Relaxed point defects in GaAl2O5 (Pnnm)

Each is one defect in a periodic cell, named by the atoms that it adds and removes. Nearby atoms may have rearranged, and its site needn't be the most stable one. Unless it was free, the lattice is the bulk crystal's, which may come from another functional.

Cu in place of one Al atom (Al15CuGa8O40, charge +2), loosely relaxed in r2SCAN:
64
Lattice="7.8383 0 5.8747 -7.8383 0 5.8747 0 -8.3445 5.8747" pbc="T T T"
Cu -0.001 -0.002 1.472
Al -2.328 -1.684 2.948
O 0.844 -0.87 2.948
O 2.555 -2.815 4.439
O -1.449 -1.263 4.374
Al -0.002 -0.001 4.46
Ga 1.52 -6.013 5.847
O 0.048 -3.444 5.847
O -0.78 -7.343 5.863
Al -1.687 -5.764 5.888
O -0.076 -4.895 5.932
O 2.956 -4.928 5.866
O -2.888 -3.51 5.873
Al 1.631 -2.516 5.874
Ga -1.553 -2.302 5.872
O 0.753 -1.005 5.866
O -2.644 -5.596 7.309
O -5.192 -2.751 7.305
O 2.578 -2.822 7.293
Al -0.001 -0.001 7.336
O 1.429 -7.061 7.356
Al -3.92 -4.175 7.361
Al 3.92 -4.174 7.351
O -1.442 -1.277 7.368
O 6.403 -1.283 7.354
O 3.882 -7.64 8.602
O 3.953 -0.713 8.606
O -0.848 -7.479 8.827
Al 2.328 -6.666 8.821
Ga -2.411 -6.53 8.819
Ga 5.478 -6.52 8.791
O -4.744 -5.121 8.818
O 3.082 -5.106 8.808
O -3.098 -3.228 8.819
O 4.754 -3.243 8.807
Ga -5.431 -1.819 8.815
Ga 2.357 -1.834 8.791
Al -2.308 -1.679 8.815
O 0.881 -0.83 8.807
O -3.967 -7.664 9.023
O -3.876 -0.684 9.028
O 1.447 -7.087 10.248
O -6.473 -7.027 10.234
O -1.367 -1.319 10.234
Al -0.001 -0.001 10.241
O 5.213 -5.603 10.318
O -2.562 -5.534 10.318
Al -3.922 -4.174 10.258
Al 3.919 -4.176 10.269
O 2.622 -2.751 10.319
O -0.756 -7.341 11.741
Ga 1.553 -6.048 11.746
O -0.048 -4.903 11.718
O 2.892 -4.845 11.749
O -2.956 -3.419 11.741
Ga -1.521 -2.334 11.721
O 0.778 -1.003 11.734
Al -1.633 -5.83 11.75
O 0.075 -3.453 11.808
Al 1.685 -2.579 11.762
O 1.44 -7.071 13.243
O -2.577 -5.526 13.17
O -0.882 -7.518 14.681
Al 2.305 -6.669 14.689

Cu in place of one Al atom (Al15CuGa8O40, charge -1, atomic moments summing to 1 μB), loosely relaxed in r2SCAN:
64
Lattice="7.8383 0 5.8747 -7.8383 0 5.8747 0 -8.3445 5.8747" pbc="T T T"
Al -2.33 -1.697 2.987
O 0.918 -0.78 2.954
O 2.604 -2.997 4.339
O -1.359 -1.358 4.379
O -0.111 -4.897 5.63
Al -1.638 -5.871 5.839
O -2.953 -3.409 5.848
Cu 1.715 -2.308 5.793
O -0.828 -7.419 5.864
Ga 1.516 -5.931 5.862
O 3.048 -5.003 5.904
Ga -1.477 -2.33 5.923
O 0.62 -0.852 5.969
O 0.027 -3.503 6.145
O -2.525 -5.526 7.282
Al -3.88 -4.162 7.33
Al 3.948 -4.171 7.345
O -5.17 -2.722 7.282
O 2.841 -2.67 7.265
Al -0.02 -8.33 7.354
O 1.296 -6.934 7.377
O 6.38 -1.308 7.401
O -1.541 -1.226 7.391
O -3.997 -7.688 8.549
O 3.831 -7.684 8.594
O -4.704 -5.17 8.745
O -0.927 -7.551 8.82
Al 2.273 -6.667 8.787
Ga -2.414 -6.556 8.764
Ga 5.412 -6.549 8.816
O 3.081 -5.121 8.788
O -3.041 -3.278 8.807
Ga -5.484 -1.859 8.843
Ga 2.35 -1.829 8.764
O 0.907 -0.765 8.797
O 4.786 -3.276 8.858
Al -2.337 -1.694 8.851
O -3.905 -0.707 9.134
O 3.948 -0.7 9.11
Al -3.902 -4.248 10.248
O -1.333 -1.391 10.241
Al -0.049 -8.31 10.319
O -6.412 -7.029 10.27
O 1.407 -7.018 10.254
O -2.643 -5.637 10.289
Al 3.911 -4.182 10.275
O 2.518 -2.831 10.28
Al 0.01 -0.007 10.301
O 5.151 -5.638 10.352
O -0.071 -4.833 11.561
O -0.847 -7.268 11.736
Ga 1.5 -5.983 11.746
Al -1.685 -5.731 11.729
O -2.826 -3.559 11.706
O 2.936 -4.894 11.761
Al 1.672 -2.487 11.755
Ga -1.514 -2.331 11.777
O 0.789 -0.972 11.787
O 0.094 -3.427 11.946
Al -0.093 -8.266 13.236
O -2.53 -5.514 13.227
O 1.274 -6.905 13.284
O -0.93 -7.528 14.75
Al 2.285 -6.685 14.672

Cu in place of one Al atom (Al15CuGa8O40, charge +1, atomic moments summing to 0.9 μB), loosely relaxed in r2SCAN:
64
Lattice="7.8383 0 5.8747 -7.8383 0 5.8747 0 -8.3445 5.8747" pbc="T T T"
Cu -0.001 -0.002 1.462
Al -2.325 -1.69 2.939
O 0.886 -0.835 2.959
O 2.533 -2.833 4.439
O -1.441 -1.279 4.373
Al 0.002 -0.003 4.446
O -0.823 -7.382 5.845
Ga 1.541 -6.001 5.851
Al -1.661 -5.802 5.882
O 2.993 -4.952 5.86
O -0.073 -4.896 5.9
O -2.939 -3.457 5.874
O 0.035 -3.44 5.852
Al 1.619 -2.517 5.876
Ga -1.563 -2.307 5.87
O 0.761 -0.996 5.869
O -2.604 -5.562 7.307
Al 3.919 -4.174 7.344
O -5.232 -2.781 7.31
O 2.546 -2.843 7.302
Al -0.001 -0.001 7.34
O 1.398 -6.964 7.379
Al -3.919 -4.172 7.356
O 6.438 -1.382 7.378
O -1.434 -1.295 7.37
O 3.882 -7.631 8.606
O 3.954 -0.719 8.608
O -0.883 -7.508 8.83
Al 2.322 -6.658 8.814
Ga -2.417 -6.525 8.814
Ga 5.471 -6.516 8.793
O -4.725 -5.134 8.819
O 3.112 -5.115 8.813
O -3.113 -3.215 8.82
O 4.723 -3.234 8.815
Ga -5.422 -1.822 8.819
Ga 2.362 -1.834 8.793
Al -2.3 -1.677 8.82
O 0.9 -0.806 8.803
O -3.973 -7.654 9.018
O -3.865 -0.695 9.025
O 1.442 -7.069 10.25
O -6.492 -7 10.233
O -1.344 -1.351 10.232
Al -0.003 -0.001 10.248
O 5.245 -5.572 10.318
O -2.539 -5.522 10.314
Al -3.921 -4.175 10.267
Al 3.917 -4.175 10.276
O 2.584 -2.778 10.317
O -0.761 -7.352 11.743
Ga 1.559 -6.04 11.746
O -0.038 -4.908 11.716
O -2.992 -3.397 11.732
Ga -1.54 -2.348 11.726
O 0.818 -0.969 11.726
Al -1.621 -5.833 11.751
O 2.932 -4.886 11.752
O 0.072 -3.453 11.791
Al 1.661 -2.549 11.762
O 1.43 -7.051 13.246
O -2.544 -5.503 13.178
O -0.904 -7.542 14.679
Al 2.299 -6.672 14.695

Cu in place of one Al atom (Al15CuGa8O40, charge -2), loosely relaxed in r2SCAN:
64
Lattice="7.8383 0 5.8747 -7.8383 0 5.8747 0 -8.3445 5.8747" pbc="T T T"
O 0.995 -0.664 2.845
Al -2.269 -1.75 3.023
O 2.639 -2.796 4.436
O -1.16 -1.628 4.386
Al -0.035 -0.04 4.386
O -0.349 -4.579 5.721
Al -1.665 -5.804 5.833
O 0.812 -0.817 5.818
Ga 1.276 -5.605 5.864
O 2.974 -4.935 5.898
O -2.916 -3.478 5.873
Ga -1.182 -2.735 5.936
Cu 1.798 -2.402 6.058
O 3.199 -2.601 7.231
Al -0.068 -8.302 7.295
O 1.124 -6.765 7.329
O -2.593 -5.598 7.298
Al -3.917 -4.21 7.331
Al 4.036 -4.228 7.333
O -5.229 -2.758 7.278
O -1.396 -1.398 7.265
O 6.416 -1.391 7.378
O 0.817 -2.834 7.49
O 3.785 -7.673 8.478
O -4.066 -7.749 8.702
Al 2.201 -6.653 8.692
O 3.105 -5.146 8.732
Ga 2.139 -2.002 8.661
Al -2.26 -1.715 8.738
O -1.051 -7.71 8.825
Ga -2.507 -6.644 8.765
Ga 5.374 -6.594 8.787
O -4.784 -5.221 8.777
O -3.096 -3.268 8.79
Ga -5.467 -1.822 8.826
O 1.128 -0.461 8.831
O 4.865 -3.356 8.881
O -3.854 -0.715 8.951
O 3.959 -0.81 9.112
O 1.346 -6.959 10.175
Al -3.95 -4.254 10.239
O -1.266 -1.462 10.17
O -6.655 -6.77 10.294
O -2.684 -5.679 10.267
O 5.115 -5.705 10.327
Al 3.928 -4.202 10.27
O 2.479 -2.872 10.252
O -0.064 -4.819 11.421
O 6.896 -7.426 11.723
O -0.876 -7.349 11.662
Ga 1.503 -5.974 11.686
Al -1.665 -5.762 11.664
O 2.949 -4.919 11.738
O -2.753 -3.659 11.652
Al 1.652 -2.461 11.727
Ga -1.519 -2.362 11.729
O 0.804 -0.916 11.741
O 0.094 -3.459 11.958
Al -0.072 -8.316 13.135
O 1.185 -6.837 13.229
O -2.488 -5.57 13.183
O -1.041 -7.685 14.662
Al 2.149 -6.812 14.703
Al -0.016 -8.274 16.164

Cu in place of one Al atom (Al15CuGa8O40), loosely relaxed in r2SCAN:
64
Lattice="7.8383 0 5.8747 -7.8383 0 5.8747 0 -8.3445 5.8747" pbc="T T T"
O 1.022 -0.612 2.896
Al -2.219 -1.698 3.005
O 2.426 -3.138 4.149
O -1.181 -1.521 4.393
O -0.877 -7.38 5.872
Al -1.577 -5.76 5.879
Ga 1.23 -5.765 5.873
O 2.912 -4.899 5.869
O -0.25 -4.553 5.881
O -2.913 -3.387 5.875
Cu 2.128 -3.171 5.89
Ga -1.192 -2.694 5.876
O 0.947 -0.681 5.873
O 0.764 -2.077 6.024
Al -0.052 -8.298 7.307
O -2.518 -5.526 7.311
Al -3.864 -4.189 7.305
O -5.291 -2.855 7.271
O -1.246 -1.473 7.333
O 1.21 -6.826 7.365
O 6.488 -1.387 7.389
Al 4 -4.241 7.46
O 2.47 -3.164 7.62
Al -2.232 -1.7 8.744
O -4.059 -7.706 8.81
O -1.081 -7.666 8.824
O 3.793 -7.707 8.769
Al 2.206 -6.751 8.789
Ga -2.51 -6.545 8.792
Ga 5.334 -6.529 8.832
O -4.626 -5.293 8.762
O 3.25 -5.314 8.845
O -3.08 -3.247 8.786
Ga -5.511 -1.849 8.768
O -3.863 -0.819 8.824
O 3.973 -0.82 8.842
O 1.025 -0.602 8.823
O 4.769 -3.244 8.85
Ga 2.319 -1.852 8.853
Al -0.075 -8.313 10.242
O 1.253 -6.916 10.238
Al -3.875 -4.245 10.158
O -1.325 -1.411 10.217
O -6.622 -6.836 10.263
O -2.57 -5.545 10.333
O 5.323 -5.525 10.322
Al 3.979 -4.19 10.321
O 2.511 -2.878 10.344
O -0.064 -4.866 11.586
O -0.898 -7.442 11.73
Al -1.606 -5.865 11.731
Ga 1.553 -5.949 11.741
O 3.055 -4.997 11.748
O -3.117 -3.346 11.743
Ga -1.62 -2.337 11.746
O 0.813 -0.908 11.749
Al 1.587 -2.474 11.754
O -0.001 -3.434 11.866
Al -0.092 -8.284 13.242
O -2.502 -5.509 13.168
O 1.204 -6.858 13.267
O -1.079 -7.656 14.682
Al 2.19 -6.741 14.699
Al -0.05 -8.3 16.184

Cu in place of one Al atom (Al15CuGa8O40, charge +4), loosely relaxed in r2SCAN:
64
Lattice="7.8383 0 5.8747 -7.8383 0 5.8747 0 -8.3445 5.8747" pbc="T T T"
Al -0.02 -0.014 1.464
Al -2.379 -1.547 2.905
O 0.901 -0.827 2.949
O -3.848 -0.501 3.373
O -1.389 -1.408 4.335
O 3.231 -2.344 4.399
Al -0.021 -0.048 4.389
O -0.082 -3.596 5.529
O 2.962 -1.75 5.625
O -0.8 -7.385 5.899
Ga 1.45 -5.958 5.943
Al -1.71 -5.891 5.91
O -3.091 -3.396 5.866
Cu 1.506 -2.761 5.912
Ga -1.626 -2.366 5.858
O 0.755 -1.087 5.873
O 2.608 -4.452 6.034
O -0.164 -4.895 6.14
O -2.643 -5.534 7.334
O 1.437 -7.045 7.399
Al 4.004 -4.303 7.371
Al -3.963 -4.187 7.387
O -5.281 -2.85 7.364
O -1.264 -1.452 7.38
O 6.388 -1.302 7.358
Al 0.051 -0.082 7.406
O -3.764 -0.608 8.372
O -4 -7.554 8.638
O 4.236 -2.874 8.554
Ga -5.369 -1.622 8.661
O -0.937 -7.592 8.825
Ga -2.363 -6.515 8.825
O 3.119 -5.121 8.832
O -3.009 -3.274 8.798
Al -2.232 -1.693 8.8
O 1.036 -0.897 8.818
Al 2.313 -6.68 8.853
Al -5.576 -6.587 8.873
Ga 5.517 -6.582 8.898
O -4.788 -5.018 8.944
O 3.914 -7.677 9.073
Ga 2.571 -1.784 9.087
O 1.363 -7.072 10.263
O -6.434 -7 10.325
O 5.284 -5.46 10.315
Al -3.748 -4.195 10.256
O -1.377 -1.382 10.271
Al 0.026 -0.05 10.344
O -2.674 -5.684 10.407
Al 3.765 -4.286 10.405
O 2.414 -2.985 10.41
O -0.102 -4.936 11.598
O -0.752 -7.48 11.777
Ga 1.471 -6.093 11.791
Al -1.636 -5.946 11.786
O -2.913 -3.578 11.792
Ga -1.556 -2.376 11.775
O 0.776 -1.02 11.798
O 2.935 -5.053 11.855
Al 1.532 -2.596 11.851
O -0.017 -3.556 12.054
O -2.582 -5.639 13.228
O 1.327 -7.027 13.337
O -0.886 -7.662 14.729

Cu in place of one Al atom (Al15CuGa8O40, charge -3, atomic moments summing to 0.9 μB), loosely relaxed in r2SCAN:
64
Lattice="7.8383 0 5.8747 -7.8383 0 5.8747 0 -8.3445 5.8747" pbc="T T T"
O 1.023 -0.657 2.843
Al -2.281 -1.749 3.088
O -3.767 -0.716 3.437
O 2.635 -2.85 4.347
O -1.116 -1.636 4.416
Al -0.001 -0.044 4.421
O -0.322 -4.695 5.508
Al -1.649 -5.826 5.79
Ga 1.283 -5.645 5.813
O 2.971 -4.931 5.865
O -2.84 -3.485 5.867
Cu 1.685 -2.497 5.94
O 0.84 -0.757 5.855
Ga -1.067 -2.731 6.03
O -5.173 -2.715 7.218
Al -0.049 -8.294 7.307
O 1.164 -6.783 7.303
O -2.541 -5.597 7.28
Al -3.853 -4.186 7.306
Al 3.993 -4.154 7.34
O 0.497 -3.085 7.343
O 3.088 -2.604 7.308
O -1.463 -1.286 7.264
O 6.408 -1.364 7.428
O 3.797 -7.67 8.44
Ga 1.783 -2.277 8.536
O -3.99 -7.75 8.665
Al 2.214 -6.646 8.681
O -4.732 -5.183 8.742
O 3.091 -5.128 8.727
Al -2.265 -1.692 8.734
O -0.978 -7.658 8.848
Ga -2.455 -6.629 8.764
Ga 5.377 -6.569 8.768
O -3.046 -3.263 8.766
Ga -5.446 -1.82 8.788
O 0.995 -0.639 8.801
O 4.903 -3.375 8.909
O -3.856 -0.689 8.988
O 1.379 -6.934 10.178
Al -3.94 -4.222 10.224
O 2.4 -2.92 10.187
O -1.309 -1.422 10.185
O -6.524 -6.889 10.279
O 5.054 -5.757 10.34
O -2.645 -5.626 10.255
Al 3.938 -4.198 10.258
O -0.058 -4.821 11.526
O 6.925 -7.442 11.712
O -0.841 -7.29 11.684
Ga 1.524 -5.985 11.712
Al -1.668 -5.738 11.678
O 2.962 -4.899 11.747
O -2.786 -3.589 11.662
Al 1.666 -2.461 11.69
O 0.792 -0.937 11.75
Ga -1.529 -2.309 11.76
O 0.092 -3.418 11.946
Al -0.05 -8.312 13.148
O -2.527 -5.533 13.171
O 1.266 -6.866 13.267
O -0.986 -7.581 14.674
Al 2.271 -6.769 14.698
Al 0.007 -8.294 16.143

Cu in place of one Al atom (Al15CuGa8O40, charge +3, atomic moments summing to 0.9 μB), loosely relaxed in r2SCAN:
64
Lattice="7.8383 0 5.8747 -7.8383 0 5.8747 0 -8.3445 5.8747" pbc="T T T"
Al -0.022 -0.017 1.465
Al -2.373 -1.534 2.921
O 0.908 -0.825 2.946
O -3.83 -0.494 3.442
O -1.357 -1.436 4.335
O 3.223 -2.313 4.412
Al -0.026 -0.032 4.371
O -0.085 -3.605 5.529
O 2.937 -1.734 5.645
O -0.796 -7.389 5.899
Ga 1.444 -5.966 5.941
Al -1.715 -5.905 5.913
O -3.099 -3.394 5.857
Cu 1.494 -2.788 5.927
Ga -1.64 -2.374 5.853
O 0.814 -1.077 5.876
O -0.168 -4.907 6.14
O 2.599 -4.45 6.051
O -2.646 -5.544 7.329
O 1.445 -7.038 7.402
Al 4.008 -4.301 7.378
Al -3.962 -4.185 7.384
O -5.287 -2.843 7.358
O -1.22 -1.478 7.368
O 6.376 -1.308 7.36
Al 0.049 -0.054 7.418
O -3.748 -0.608 8.357
O 4.239 -2.866 8.55
O -4.002 -7.575 8.616
Ga -5.359 -1.611 8.647
O -0.949 -7.596 8.82
Ga -2.384 -6.531 8.815
O 3.122 -5.119 8.835
O -3.012 -3.262 8.781
Al -2.218 -1.695 8.782
O 1.048 -0.878 8.819
Al 2.318 -6.686 8.861
Al -5.564 -6.59 8.863
Ga 5.507 -6.591 8.899
O -4.793 -5.011 8.944
O 3.914 -7.68 9.08
Ga 2.583 -1.752 9.107
Al -3.735 -4.181 10.23
O 1.368 -7.069 10.269
O -6.423 -6.996 10.32
O 5.285 -5.466 10.315
O -1.375 -1.4 10.267
Al 0.023 -0.053 10.344
O -2.677 -5.686 10.401
Al 3.756 -4.288 10.413
O 2.406 -2.978 10.404
O -0.115 -4.941 11.6
O -0.766 -7.495 11.769
Ga 1.463 -6.083 11.789
Al -1.636 -5.96 11.78
O -2.924 -3.575 11.787
Al 1.524 -2.599 11.85
Ga -1.557 -2.379 11.778
O 0.775 -1.02 11.798
O 2.925 -5.046 11.854
O -0.024 -3.555 12.059
O -2.584 -5.644 13.224
O 1.32 -7.005 13.335
O -0.903 -7.672 14.734

Cu in place of one Al atom (Al15CuGa8O40, charge -4), loosely relaxed in r2SCAN:
64
Lattice="7.8383 0 5.8747 -7.8383 0 5.8747 0 -8.3445 5.8747" pbc="T T T"
Al -0.031 -0.047 1.454
Al -2.188 -1.696 2.878
O 1.042 -0.667 3.022
O 2.796 -2.806 4.278
O -1.268 -1.502 4.363
O -0.215 -4.923 5.424
Cu 1.873 -2.135 5.623
Al -1.748 -5.964 5.707
O -2.848 -3.567 5.789
Ga 1.408 -5.91 5.854
O 2.903 -4.91 5.887
Ga -1.426 -2.438 5.921
O 0.765 -0.786 6.005
O -6.778 -0.736 5.975
O 0.065 -3.61 6.064
Al -5.934 -2.283 6.097
O -2.536 -5.617 7.23
O 2.785 -2.592 7.183
Al 3.94 -4.239 7.334
Al -3.842 -4.139 7.345
O 6.589 -1.564 7.295
O 0.899 -6.651 7.444
O -4.709 -2.344 7.365
O -1.298 -1.516 7.488
O 3.256 -7.579 8.317
Ga -2.498 -6.602 8.741
O -4.777 -5.122 8.7
O -1.131 -7.794 8.798
Ga 5.021 -7.134 8.844
Al 2.005 -6.462 8.81
O 2.875 -4.912 8.795
O 4.745 -3.243 8.808
Ga 2.436 -1.799 8.787
Ga -4.933 -1.149 8.832
O 1.105 -0.575 8.751
O -2.825 -3.525 8.863
Al -2.025 -1.961 9.049
O 4.031 -0.678 8.958
O -3.222 -0.788 9.527
O -6.457 -6.949 10.231
O 4.974 -5.842 10.246
Al -0.026 -8.293 10.321
O 1.143 -6.735 10.318
Al -3.901 -4.27 10.252
Al 3.855 -4.218 10.269
O -0.789 -1.852 10.3
Al 0.063 -0.082 10.322
O -2.965 -5.943 10.354
O 2.624 -2.659 10.381
O -0.651 -4.92 11.227
O 6.92 -7.524 11.668
O -1.062 -7.575 11.769
Al -1.894 -6.018 11.752
Ga 1.094 -5.368 11.807
O 2.907 -4.815 11.788
O -2.85 -3.616 11.76
Ga -1.02 -3.001 11.817
O 0.713 -3.43 12.486
O 1.046 -6.655 13.219
Al -0.103 -8.256 13.256
O -2.713 -5.775 13.282
O 3.76 -7.688 14.239
Al 2.158 -6.651 14.561
O -1.011 -7.693 14.773

Cr in place of one Ga atom (Al16CrGa7O40, charge +3), loosely relaxed in r2SCAN:
64
Lattice="7.8383 0 5.8747 -7.8383 0 5.8747 0 -8.3445 5.8747" pbc="T T T"
Al -0.063 -0.108 1.466
O 1.011 -0.687 2.883
Al -2.276 -1.658 2.962
O 2.557 -2.89 4.435
O -1.297 -1.33 4.35
O 2.608 -5.096 5.844
O -0.615 -7.24 5.872
Cr 1.327 -6.052 5.867
Al -1.701 -5.829 5.875
O -0.033 -4.847 5.867
O -2.941 -3.415 5.873
O 0.098 -3.421 5.883
Al 1.694 -2.438 5.874
Ga -1.567 -2.27 5.872
O 0.857 -0.93 5.873
O 1.467 -6.938 7.281
O -2.547 -5.53 7.332
Al -3.921 -4.174 7.315
O -5.308 -2.857 7.291
O 2.565 -2.893 7.308
O 6.409 -1.352 7.345
O -1.301 -1.329 7.393
Al 4.008 -4.117 7.491
O 3.883 -7.652 8.72
O -0.877 -7.548 8.765
Ga -2.355 -6.529 8.829
Ga 5.484 -6.53 8.792
O -4.715 -5.137 8.819
O 3.128 -5.134 8.799
O -3.088 -3.201 8.759
Ga -5.462 -1.865 8.792
Ga 2.377 -1.869 8.827
Al -2.278 -1.662 8.782
O -3.861 -0.75 8.825
O 3.977 -0.752 8.798
O -3.957 -7.653 8.898
Al 2.358 -6.69 8.869
O 4.755 -3.199 8.867
O 1.012 -0.691 8.857
Al -3.843 -4.122 10.136
O 1.36 -6.962 10.235
Al 0.032 -8.307 10.288
O -6.382 -6.946 10.327
O -2.626 -5.543 10.337
O 5.288 -5.536 10.292
Al 3.918 -4.176 10.309
O 2.526 -2.862 10.327
O -1.426 -1.355 10.271
Al -0.06 -0.111 10.274
O -0.8 -7.378 11.745
Ga 1.526 -5.963 11.745
Al -1.65 -5.861 11.747
O 3.028 -4.991 11.749
O -0.092 -4.887 11.732
O -3.11 -3.47 11.749
Al 1.59 -2.51 11.748
Ga -1.643 -2.4 11.746
O 0.783 -0.944 11.746
O -0.01 -3.434 11.758
Al 0.03 -8.308 13.204
O -2.614 -5.537 13.162
O 1.357 -6.962 13.253
Al 2.357 -6.694 14.617
O -0.876 -7.548 14.729

Cr in place of one Ga atom (Al16CrGa7O40, charge +1, atomic moments summing to 1.8 μB), loosely relaxed in r2SCAN:
64
Lattice="7.8383 0 5.8747 -7.8383 0 5.8747 0 -8.3445 5.8747" pbc="T T T"
Al 0.001 -0.029 1.481
Al -2.287 -1.673 2.946
O 0.962 -0.746 2.931
O 2.498 -2.877 4.449
O -1.343 -1.331 4.363
O -0.056 -4.829 5.739
O -0.642 -7.254 5.877
Cr 1.37 -6.025 5.88
Al -1.646 -5.801 5.873
O 2.851 -5.05 5.89
O -2.986 -3.378 5.879
Al 1.632 -2.465 5.893
Ga -1.579 -2.273 5.891
O 0.816 -0.932 5.893
O 0.045 -3.389 6.014
O -2.504 -5.481 7.33
Al -3.919 -4.161 7.347
O -5.302 -2.835 7.308
O 2.547 -2.845 7.315
O 1.434 -6.984 7.364
Al 3.898 -4.182 7.394
O -1.37 -1.303 7.407
O 6.439 -1.32 7.365
O -3.945 -7.625 8.783
O 3.883 -7.628 8.817
O -0.887 -7.535 8.799
Al 2.329 -6.677 8.849
Ga -2.349 -6.498 8.825
Ga 5.482 -6.508 8.814
O -4.71 -5.135 8.802
O 3.111 -5.127 8.834
O -3.133 -3.196 8.825
O 4.717 -3.202 8.828
Ga -5.463 -1.856 8.822
Ga 2.379 -1.851 8.825
Al -2.294 -1.669 8.831
O 0.958 -0.752 8.836
O 3.98 -0.734 8.814
O -3.868 -0.736 8.868
Al 0.016 -8.319 10.296
O -6.376 -7.009 10.287
O 1.371 -6.981 10.254
O -2.594 -5.532 10.338
O 5.282 -5.518 10.317
Al -3.945 -4.185 10.253
Al 3.91 -4.168 10.292
O 2.527 -2.84 10.334
O -1.393 -1.324 10.279
Al 0.004 -0.034 10.29
O -0.075 -4.888 11.749
O -0.8 -7.369 11.758
Ga 1.544 -5.985 11.761
Al -1.647 -5.847 11.758
O 3.018 -4.969 11.764
O -3.07 -3.426 11.757
O 0.009 -3.43 11.77
Al 1.602 -2.497 11.761
Ga -1.619 -2.359 11.761
O 0.799 -0.945 11.762
Al 0.013 -8.314 13.226
O -2.586 -5.526 13.182
O 1.364 -6.974 13.271
O -0.881 -7.526 14.726
Al 2.336 -6.679 14.667

Cr in place of one Ga atom (Al16CrGa7O40, charge -1), loosely relaxed in r2SCAN:
64
Lattice="7.8383 0 5.8747 -7.8383 0 5.8747 0 -8.3445 5.8747" pbc="T T T"
O 0.923 -0.764 2.907
Al -2.827 -1.086 2.951
O -1.557 -1.127 4.295
O 2.312 -3.096 4.472
O 0.706 -5.312 4.936
O -0.539 -7.162 5.829
Al -1.169 -5.326 5.795
Ga -1.687 -2.176 5.795
O -0.425 -3.576 5.945
O 4.569 -3.332 5.95
O -3.23 -3.142 5.894
Al 1.206 -2.786 5.856
O 0.659 -1.085 5.862
O 1.597 -6.93 7.233
O -2.221 -5.248 7.245
Al -3.891 -4.21 7.315
O 2.179 -3.289 7.261
O -5.456 -2.95 7.348
Al -0.094 -8.306 7.355
O -1.586 -1.182 7.364
O 6.179 -1.048 7.407
Al -0.021 -0.037 7.388
Al 3.917 -4.057 7.523
O 3.266 -0.765 8.251
O -4.474 -5.381 8.732
Ga 2.103 -2.075 8.702
O -0.579 -7.246 8.771
Ga -2.102 -6.219 8.795
O -3.284 -3.137 8.83
Al -2.405 -1.628 8.821
O 3.875 -7.608 8.851
Al 2.317 -6.668 8.873
Ga 5.492 -6.388 8.918
O 3.218 -5.165 8.891
O 4.517 -2.963 8.862
Ga -5.562 -1.971 8.881
O 0.597 -1.036 8.863
O -3.978 -0.73 8.949
O -3.194 -7.605 9.198
Al -3.906 -4.229 10.196
Al -0.018 -8.312 10.281
O -5.897 -7.515 10.279
O 1.462 -7.029 10.34
O -2.272 -5.197 10.347
O 5.493 -5.243 10.331
Al 3.894 -4.064 10.342
O 2.284 -2.954 10.323
Al -0.166 -0.132 10.299
O -1.608 -1.314 10.351
Cr -6.097 -6.348 11.46
O -4.702 -5.486 11.531
O -0.71 -7.308 11.818
Al -1.566 -5.786 11.824
O 3.101 -5.07 11.768
Al 1.47 -2.534 11.799
O 0.626 -0.993 11.807
Ga 1.618 -6.089 11.915
O -0.128 -3.405 11.921
Ga -1.803 -2.259 11.92
O -0.015 -4.873 12.052
O -2.564 -5.436 13.223
O 1.538 -7.187 13.366
Al 2.951 -7.286 14.527
O -0.889 -7.47 14.772

Cr in place of one Ga atom (Al16CrGa7O40, charge -2, atomic moments summing to 0.9 μB), loosely relaxed in r2SCAN:
64
Lattice="7.8383 0 5.8747 -7.8383 0 5.8747 0 -8.3445 5.8747" pbc="T T T"
Al -2.832 -1.077 2.905
O 0.9 -0.809 2.952
O -1.677 -0.956 4.316
O 2.32 -3.055 4.505
O 0.616 -5.155 5.061
Cr 1.64 -6.262 5.69
Al -1.131 -5.209 5.772
O -3.295 -3.088 5.848
Ga -1.791 -2.063 5.786
O 0.648 -1.038 5.839
O -0.487 -7.139 5.874
O -0.508 -3.401 5.92
O 4.653 -3.35 5.898
Al 1.167 -2.742 5.851
O -2.147 -5.08 7.242
O 1.643 -7.042 7.303
Al -3.865 -4.184 7.332
O 2.182 -3.145 7.265
Al -0.028 -8.305 7.37
Al 3.857 -4.131 7.401
O -5.42 -2.95 7.385
O 6.286 -1.153 7.439
O -1.639 -1.114 7.378
Al -0.004 -0.043 7.387
O -3.197 -7.599 8.245
Ga -2.087 -6.238 8.657
O -0.568 -7.247 8.796
O -4.497 -5.365 8.791
O 4.466 -2.973 8.756
Ga 2.112 -2.108 8.82
O 0.59 -1.071 8.824
O 3.94 -7.604 8.926
Al 2.367 -6.695 8.877
Ga 5.56 -6.371 8.919
O 3.227 -5.179 8.862
O -3.256 -3.145 8.873
Ga -5.541 -1.959 8.917
Al -2.373 -1.63 8.867
O -3.947 -0.731 9.027
O 3.248 -0.746 9.162
O -6.051 -7.358 10.247
Al -3.936 -4.284 10.246
Al -0.008 -8.281 10.287
O 1.504 -7.042 10.34
O -2.345 -5.395 10.312
O 5.506 -5.205 10.319
Al 3.881 -4.082 10.307
O 2.188 -3.15 10.347
Al -0.022 -0.065 10.298
O -1.527 -1.281 10.361
O -4.729 -5.323 11.708
O -0.662 -7.291 11.835
Al -1.554 -5.801 11.802
O 3.162 -5.11 11.806
Al 1.502 -2.563 11.829
O 0.707 -1.001 11.808
Ga 1.68 -6.132 11.923
Ga -1.729 -2.273 11.903
O 0.018 -4.902 11.951
O -0.09 -3.428 12.016
O -2.508 -5.447 13.22
O 1.618 -7.286 13.339
Al 2.93 -7.259 14.597
O -0.808 -7.427 14.775
